Relaxed structures from a DFT study of Mg on Si's site at the Lomer edge dislocation in Si (Fd-3m)

They can include metastable forms and reference structures, such as a clean host or a free molecule. Learned potentials proposed many of the starting structures, and made any amorphous part.

The defect in the dipole's cell (MgSi559, net moment 0.4 μB), relaxed in r2SCAN:
560
Lattice="19.118 -19.3038 -1.9265 19.1181 19.3038 1.9234 0 0 15.3992" pbc="T T T"
Si 19.209 -17.247 0
Si 21.222 -15.866 -0.001
Si 17.411 -15.824 0.008
Si 15.896 -11.683 -0.002
Si 19.633 -11.736 -0.001
Si 23.468 -11.736 -0.001
Si 12.127 -11.561 -0.001
Si 25.445 -10.375 0
Si 10.196 -10.295 0
Si 14.052 -10.296 0
Si 17.784 -10.319 -0.001
Si 21.553 -10.343 -0.002
Si 8.272 -6.475 0.001
Si 12.112 -6.475 0
Si 15.821 -6.31 -0.001
Si 19.525 -6.192 -0.001
Si 23.396 -6.162 -0.003
Si 27.332 -6.069 0.012
Si 31.297 -6.07 0.013
Si 10.193 -5.239 0.001
Si 6.491 -5.024 0.001
Si 13.895 -5.023 0
Si 17.574 -4.812 -0.002
Si 21.388 -4.802 -0.004
Si 25.281 -4.729 -0.015
Si 29.315 -4.718 0.039
Si 33.348 -4.731 -0.014
Si 9.002 -1.245 0
Si 11.382 -1.245 0.001
Si 5.419 -0.764 0.001
Si 14.964 -0.762 0
Si 1.557 -0.705 0.002
Si 18.83 -0.704 0
Si 22.699 -0.658 -0.003
Si 35.929 -0.659 -0.003
Si 26.567 -0.497 -0.007
Si 32.066 -0.497 -0.007
Si 18.851 -18.593 1.923
Si 17.593 -14.476 1.931
Si 21.399 -14.496 1.924
Si 19.54 -13.099 1.927
Si 23.396 -13.136 1.925
Si 15.828 -12.995 1.924
Si 10.193 -9.015 1.925
Si 14.049 -9.012 1.924
Si 17.782 -8.984 1.924
Si 21.552 -8.951 1.923
Si 25.438 -8.951 1.932
Si 29.314 -8.929 1.922
Si 8.263 -7.749 1.926
Si 12.126 -7.748 1.925
Si 15.893 -7.622 1.925
Si 19.626 -7.561 1.923
Si 23.468 -7.567 1.922
Si 27.356 -7.507 1.93
Si 10.192 -3.993 1.925
Si 6.583 -3.723 1.926
Si 13.8 -3.722 1.925
Si 17.381 -3.456 1.923
Si 21.209 -3.431 1.921
Si 25.158 -3.339 1.914
Si 33.472 -3.342 1.915
Si 29.317 -3.117 1.87
Si 8.504 -2.478 1.925
Si 11.879 -2.478 1.926
Si 4.989 -2.097 1.925
Si 15.396 -2.095 1.924
Si 19.193 -2.049 1.923
Si 23.052 -2.015 1.919
Si 35.577 -2.016 1.918
Si 27.042 -1.881 1.89
Si 31.59 -1.882 1.89
Si 7.942 1.896 1.926
Si 12.444 1.896 1.926
Si 3.945 2.023 1.926
Si 16.442 2.023 1.926
Si 20.299 2.055 1.925
Si 24.075 2.121 1.94
Si 34.556 2.123 1.938
Si 27.63 2.469 1.912
Si 31.003 2.47 1.912
Si 10.192 3.112 1.926
Si 6.047 3.345 1.925
Si 14.339 3.343 1.926
Si 18.287 3.436 1.926
Si 22.103 3.477 1.935
Si 25.707 3.716 1.923
Si 32.927 3.717 1.921
Si 29.317 3.988 1.922
Si 8.257 7.482 1.925
Si 12.132 7.481 1.926
Si 16.039 7.566 1.926
Si 19.876 7.565 1.926
Si 23.612 7.619 1.924
Si 27.38 7.743 1.923
Si 10.195 8.923 1.925
Si 14.062 8.927 1.927
Si 17.954 8.958 1.926
Si 21.725 8.982 1.925
Si 25.458 9.007 1.925
Si 23.683 12.992 1.925
Si 16.114 13.139 1.924
Si 19.981 13.108 1.926
Si 18.121 14.499 1.922
Si 21.933 14.488 1.924
Si 19.202 -17.251 3.848
Si 21.216 -15.869 3.847
Si 17.393 -15.841 3.848
Si 15.894 -11.682 3.849
Si 19.636 -11.732 3.848
Si 12.127 -11.56 3.849
Si 14.052 -10.295 3.849
Si 17.784 -10.32 3.849
Si 21.555 -10.34 3.848
Si 12.112 -6.473 3.85
Si 15.823 -6.309 3.849
Si 19.53 -6.191 3.847
Si 23.398 -6.163 3.846
Si 27.351 -6.032 3.838
Si 31.278 -6.034 3.839
Si 13.897 -5.022 3.85
Si 17.578 -4.813 3.848
Si 21.395 -4.802 3.846
Si 25.289 -4.734 3.843
Si 33.34 -4.736 3.843
Si 29.315 -4.564 3.83
Si 9.001 -1.245 3.85
Si 14.97 -0.764 3.849
Si 1.544 -0.709 3.85
Si 18.843 -0.708 3.849
Si 22.721 -0.666 3.847
Si 35.908 -0.667 3.846
Si 26.667 -0.55 3.836
Si 31.965 -0.551 3.836
Si 7.546 0.546 3.85
Si 12.838 0.546 3.85
Si 3.606 0.669 3.85
Si 16.781 0.669 3.85
Si 20.659 0.711 3.848
Si 24.531 0.768 3.847
Si 34.103 0.77 3.845
Si 28.125 1.241 3.842
Si 30.509 1.241 3.842
Si 25.611 5.017 3.847
Si 33.018 5.019 3.846
Si 29.315 5.232 3.847
Si 23.684 6.306 3.85
Si 27.396 6.469 3.849
Si 31.236 6.469 3.848
Si 25.456 10.292 3.849
Si 16.041 11.734 3.849
Si 19.882 11.74 3.85
Si 23.614 11.68 3.85
Si 22.122 15.845 3.849
Si 18.298 15.87 3.848
Si 20.314 17.253 3.848
Si 23.466 -11.738 3.852
Si 25.443 -10.377 3.855
Si 10.196 -10.294 3.85
Si 8.271 -6.474 3.85
Si 10.193 -5.239 3.85
Si 6.49 -5.023 3.851
Si 11.382 -1.245 3.851
Si 5.412 -0.765 3.85
Si 10.194 4.573 3.851
Si 6.172 4.742 3.85
Si 14.216 4.74 3.851
Si 18.108 4.806 3.851
Si 21.917 4.825 3.857
Si 8.232 6.036 3.851
Si 12.155 6.035 3.851
Si 16.11 6.165 3.852
Si 19.97 6.201 3.854
Si 17.956 10.349 3.85
Si 21.725 10.318 3.85
Si 14.071 10.351 3.86
Si 12.153 11.795 3.858
Si 18.851 -18.592 5.774
Si 17.592 -14.477 5.765
Si 21.395 -14.5 5.772
Si 19.539 -13.101 5.769
Si 23.392 -13.143 5.772
Si 15.827 -12.996 5.773
Si 10.193 -9.014 5.775
Si 14.049 -9.011 5.774
Si 17.784 -8.983 5.773
Si 21.555 -8.95 5.773
Si 25.45 -8.931 5.772
Si 29.314 -8.921 5.773
Si 8.262 -7.748 5.775
Si 12.126 -7.748 5.775
Si 15.895 -7.622 5.774
Si 19.628 -7.559 5.773
Si 23.471 -7.563 5.773
Si 27.377 -7.474 5.772
Si 10.192 -3.993 5.775
Si 6.582 -3.722 5.775
Si 13.801 -3.722 5.774
Si 17.384 -3.457 5.773
Si 21.215 -3.433 5.772
Si 25.166 -3.341 5.772
Si 33.464 -3.343 5.773
Si 29.316 -3.108 5.773
Si 8.504 -2.478 5.775
Si 11.88 -2.478 5.775
Si 4.986 -2.098 5.775
Si 15.398 -2.096 5.774
Si 19.198 -2.05 5.774
Si 23.059 -2.018 5.773
Si 35.57 -2.019 5.772
Si 27.06 -1.89 5.772
Si 31.572 -1.89 5.773
Si 7.94 1.895 5.774
Si 12.445 1.895 5.775
Si 3.941 2.021 5.775
Si 16.447 2.021 5.774
Si 20.307 2.051 5.773
Si 24.106 2.095 5.773
Si 34.525 2.097 5.772
Si 27.628 2.469 5.772
Si 31.005 2.469 5.772
Si 10.192 3.111 5.774
Si 6.045 3.343 5.774
Si 14.341 3.341 5.775
Si 18.292 3.433 5.774
Si 22.12 3.46 5.775
Si 25.709 3.718 5.773
Si 32.925 3.718 5.772
Si 29.317 3.986 5.772
Si 8.258 7.484 5.776
Si 12.131 7.483 5.776
Si 16.041 7.564 5.78
Si 19.873 7.569 5.775
Si 23.614 7.619 5.774
Si 27.381 7.744 5.773
Si 10.195 8.928 5.775
Si 14.064 8.925 5.782
Si 17.952 8.96 5.775
Si 21.725 8.982 5.775
Si 25.459 9.008 5.774
Si 23.68 12.993 5.774
Si 16.111 13.138 5.773
Si 19.977 13.109 5.774
Si 18.113 14.499 5.773
Si 21.928 14.488 5.774
Si 19.208 -17.248 7.697
Si 21.22 -15.868 7.698
Si 17.411 -15.824 7.688
Si 15.895 -11.683 7.697
Si 19.632 -11.737 7.696
Si 23.466 -11.739 7.692
Si 12.127 -11.561 7.698
Si 25.442 -10.378 7.689
Si 10.196 -10.295 7.699
Si 14.052 -10.296 7.698
Si 17.784 -10.32 7.697
Si 21.553 -10.343 7.696
Si 8.272 -6.474 7.7
Si 12.112 -6.474 7.699
Si 15.823 -6.309 7.698
Si 19.53 -6.192 7.697
Si 23.399 -6.163 7.699
Si 27.351 -6.033 7.706
Si 31.278 -6.034 7.707
Si 10.193 -5.239 7.7
Si 6.489 -5.024 7.7
Si 13.897 -5.023 7.699
Si 17.578 -4.813 7.698
Si 21.395 -4.803 7.699
Si 25.289 -4.734 7.702
Si 33.34 -4.736 7.703
Si 29.315 -4.564 7.716
Si 9.001 -1.245 7.699
Si 11.382 -1.245 7.7
Si 5.412 -0.765 7.7
Si 14.97 -0.764 7.698
Si 1.544 -0.709 7.7
Si 18.843 -0.708 7.698
Si 22.721 -0.666 7.699
Si 35.908 -0.667 7.698
Si 26.667 -0.55 7.709
Si 31.965 -0.551 7.709
Si 7.546 0.546 7.699
Si 12.838 0.546 7.699
Si 3.606 0.669 7.7
Si 16.781 0.668 7.699
Si 20.659 0.711 7.699
Si 24.531 0.768 7.701
Si 34.102 0.769 7.699
Si 28.125 1.241 7.702
Si 30.509 1.241 7.702
Si 10.193 4.571 7.699
Si 6.171 4.74 7.699
Si 14.216 4.739 7.699
Si 18.112 4.802 7.699
Si 21.917 4.824 7.692
Si 25.612 5.017 7.699
Si 33.018 5.018 7.698
Si 29.315 5.231 7.697
Si 8.232 6.035 7.699
Si 12.155 6.034 7.699
Si 16.114 6.159 7.699
Si 19.97 6.2 7.696
Si 23.685 6.306 7.699
Si 27.396 6.468 7.697
Si 31.236 6.469 7.696
Si 21.723 10.319 7.699
Si 25.455 10.292 7.698
Si 14.059 10.371 7.7
Si 17.954 10.35 7.7
Si 16.038 11.738 7.7
Si 19.879 11.741 7.699
Si 23.613 11.68 7.699
Si 12.132 11.829 7.699
Si 22.118 15.844 7.699
Si 18.293 15.868 7.699
Si 20.309 17.252 7.698
Si 18.865 -18.59 9.623
Si 17.591 -14.479 9.621
Si 21.399 -14.496 9.622
Si 19.538 -13.102 9.622
Si 23.397 -13.136 9.621
Si 15.828 -12.996 9.623
Si 10.193 -9.016 9.624
Si 14.049 -9.012 9.623
Si 17.782 -8.984 9.622
Si 21.551 -8.953 9.621
Si 25.437 -8.952 9.612
Si 29.313 -8.929 9.623
Si 8.262 -7.749 9.625
Si 12.126 -7.749 9.624
Si 15.893 -7.623 9.623
Si 19.625 -7.561 9.622
Si 23.467 -7.568 9.623
Si 27.355 -7.509 9.614
Si 10.192 -3.994 9.625
Si 6.583 -3.723 9.625
Si 13.8 -3.722 9.624
Si 17.381 -3.457 9.622
Si 21.209 -3.432 9.624
Si 25.158 -3.339 9.629
Si 33.473 -3.342 9.63
Si 8.504 -2.478 9.624
Si 11.879 -2.478 9.625
Si 4.989 -2.097 9.625
Si 15.396 -2.095 9.624
Si 19.193 -2.049 9.625
Si 23.052 -2.015 9.627
Si 35.577 -2.016 9.626
Si 7.941 1.896 9.624
Si 12.444 1.896 9.624
Si 3.945 2.023 9.623
Si 16.442 2.022 9.623
Si 20.3 2.054 9.623
Si 24.075 2.121 9.607
Si 34.556 2.123 9.605
Si 27.63 2.469 9.632
Si 31.003 2.47 9.633
Si 10.192 3.111 9.624
Si 6.047 3.344 9.623
Si 14.339 3.342 9.624
Si 18.288 3.434 9.624
Si 22.103 3.477 9.615
Si 25.707 3.715 9.624
Si 32.927 3.716 9.622
Si 29.317 3.988 9.623
Si 8.258 7.483 9.622
Si 12.131 7.482 9.622
Si 16.041 7.563 9.62
Si 19.876 7.564 9.623
Si 23.613 7.619 9.623
Si 27.38 7.743 9.622
Si 10.194 8.927 9.623
Si 14.065 8.925 9.617
Si 17.955 8.957 9.623
Si 21.725 8.982 9.623
Si 25.458 9.007 9.623
Si 23.68 12.993 9.624
Si 16.111 13.138 9.626
Si 19.977 13.109 9.624
Si 18.114 14.499 9.625
Si 21.929 14.488 9.624
Si 29.317 -3.118 9.675
Si 27.042 -1.882 9.655
Si 31.59 -1.882 9.655
Si 19.21 -17.246 11.548
Si 21.222 -15.865 11.547
Si 17.405 -15.83 11.548
Si 15.896 -11.683 11.548
Si 19.633 -11.736 11.547
Si 23.468 -11.736 11.546
Si 12.127 -11.561 11.548
Si 25.445 -10.375 11.546
Si 10.196 -10.296 11.549
Si 14.052 -10.296 11.549
Si 17.784 -10.32 11.548
Si 21.553 -10.343 11.547
Si 8.272 -6.475 11.549
Si 12.112 -6.475 11.549
Si 15.821 -6.311 11.547
Si 19.525 -6.193 11.546
Si 23.396 -6.162 11.547
Si 27.332 -6.069 11.531
Si 31.297 -6.07 11.533
Si 10.193 -5.239 11.549
Si 6.491 -5.024 11.55
Si 13.895 -5.023 11.549
Si 17.573 -4.813 11.548
Si 21.388 -4.803 11.549
Si 29.314 -4.718 11.509
Si 9.002 -1.245 11.549
Si 11.381 -1.245 11.55
Si 5.418 -0.764 11.549
Si 14.964 -0.763 11.548
Si 1.556 -0.706 11.548
Si 18.83 -0.705 11.547
Si 22.699 -0.658 11.548
Si 35.929 -0.659 11.548
Si 7.549 0.547 11.549
Si 12.835 0.547 11.549
Si 3.613 0.671 11.549
Si 16.774 0.67 11.549
Si 20.646 0.713 11.548
Si 24.486 0.808 11.524
Si 34.147 0.808 11.523
Si 10.194 4.573 11.548
Si 6.172 4.742 11.548
Si 14.215 4.74 11.549
Si 18.108 4.806 11.548
Si 21.918 4.822 11.547
Si 25.609 5.017 11.549
Si 33.02 5.018 11.547
Si 29.315 5.234 11.547
Si 8.232 6.036 11.548
Si 12.155 6.035 11.548
Si 16.109 6.165 11.548
Si 19.971 6.199 11.549
Si 23.683 6.306 11.549
Si 27.394 6.469 11.547
Si 31.237 6.469 11.546
Si 17.957 10.347 11.548
Si 21.725 10.317 11.548
Si 25.456 10.291 11.548
Si 14.071 10.351 11.54
Si 16.041 11.733 11.55
Si 19.882 11.74 11.548
Si 23.614 11.679 11.548
Si 12.153 11.795 11.542
Si 22.122 15.844 11.549
Si 20.314 17.253 11.549
Si 25.281 -4.73 11.559
Si 33.348 -4.732 11.56
Si 26.566 -0.497 11.552
Si 32.066 -0.498 11.552
Si 28.119 1.222 11.552
Si 30.516 1.221 11.552
Si 18.298 15.87 11.55
Si 18.865 -18.59 13.474
Si 17.591 -14.479 13.474
Si 21.399 -14.496 13.473
Si 19.538 -13.102 13.473
Si 23.396 -13.137 13.473
Si 15.828 -12.995 13.473
Si 10.193 -9.015 13.474
Si 14.049 -9.012 13.473
Si 17.783 -8.983 13.472
Si 21.552 -8.952 13.472
Si 25.444 -8.943 13.472
Si 29.314 -8.932 13.472
Si 8.262 -7.749 13.475
Si 12.126 -7.749 13.474
Si 15.894 -7.623 13.474
Si 19.627 -7.56 13.472
Si 23.469 -7.566 13.472
Si 27.367 -7.5 13.472
Si 10.192 -3.995 13.474
Si 6.59 -3.724 13.475
Si 13.794 -3.724 13.474
Si 17.363 -3.458 13.472
Si 21.167 -3.431 13.472
Si 25.082 -3.309 13.471
Si 33.548 -3.311 13.473
Mg 29.317 -2.862 13.472
Si 8.507 -2.478 13.474
Si 11.877 -2.478 13.475
Si 5 -2.097 13.475
Si 15.385 -2.094 13.474
Si 19.168 -2.048 13.473
Si 23 -2.023 13.473
Si 35.63 -2.025 13.472
Si 26.877 -1.803 13.472
Si 31.755 -1.804 13.473
Si 7.942 1.897 13.474
Si 12.443 1.897 13.474
Si 3.946 2.024 13.474
Si 16.441 2.023 13.474
Si 20.298 2.056 13.473
Si 24.083 2.113 13.473
Si 34.548 2.115 13.471
Si 27.633 2.47 13.472
Si 31 2.47 13.472
Si 10.192 3.112 13.474
Si 6.048 3.345 13.474
Si 14.339 3.343 13.474
Si 18.286 3.437 13.474
Si 22.108 3.471 13.474
Si 25.709 3.714 13.473
Si 32.926 3.715 13.471
Si 29.317 3.991 13.472
Si 8.257 7.482 13.473
Si 12.132 7.481 13.473
Si 16.039 7.565 13.474
Si 19.875 7.565 13.474
Si 23.612 7.619 13.473
Si 27.38 7.742 13.472
Si 10.195 8.923 13.474
Si 14.062 8.927 13.473
Si 17.954 8.958 13.474
Si 21.724 8.982 13.474
Si 25.458 9.007 13.473
Si 23.683 12.992 13.473
Si 16.114 13.139 13.474
Si 19.981 13.108 13.473
Si 18.121 14.499 13.476
Si 21.933 14.488 13.474
Si 7.549 0.547 15.4
Si 12.835 0.547 15.4
Si 3.614 0.671 15.4
Si 16.774 0.671 15.4
Si 20.645 0.714 15.399
Si 24.486 0.808 15.422
Si 34.148 0.809 15.421
Si 28.119 1.222 15.391
Si 30.516 1.222 15.392
Si 10.194 4.573 15.399
Si 6.172 4.742 15.399
Si 14.216 4.74 15.4
Si 18.108 4.806 15.4
Si 21.918 4.822 15.401
Si 25.609 5.017 15.397
Si 33.02 5.018 15.395
Si 29.315 5.234 15.397
Si 8.232 6.036 15.399
Si 12.155 6.035 15.399
Si 16.11 6.165 15.4
Si 19.971 6.199 15.4
Si 23.683 6.307 15.399
Si 27.395 6.469 15.398
Si 31.238 6.469 15.397
Si 17.956 10.348 15.399
Si 21.724 10.318 15.399
Si 25.456 10.291 15.398
Si 14.065 10.359 15.399
Si 16.04 11.735 15.399
Si 19.881 11.741 15.399
Si 23.614 11.68 15.399
Si 12.142 11.803 15.399
Si 22.139 15.843 15.399
Si 18.34 15.87 15.399
Si 20.34 17.254 15.398
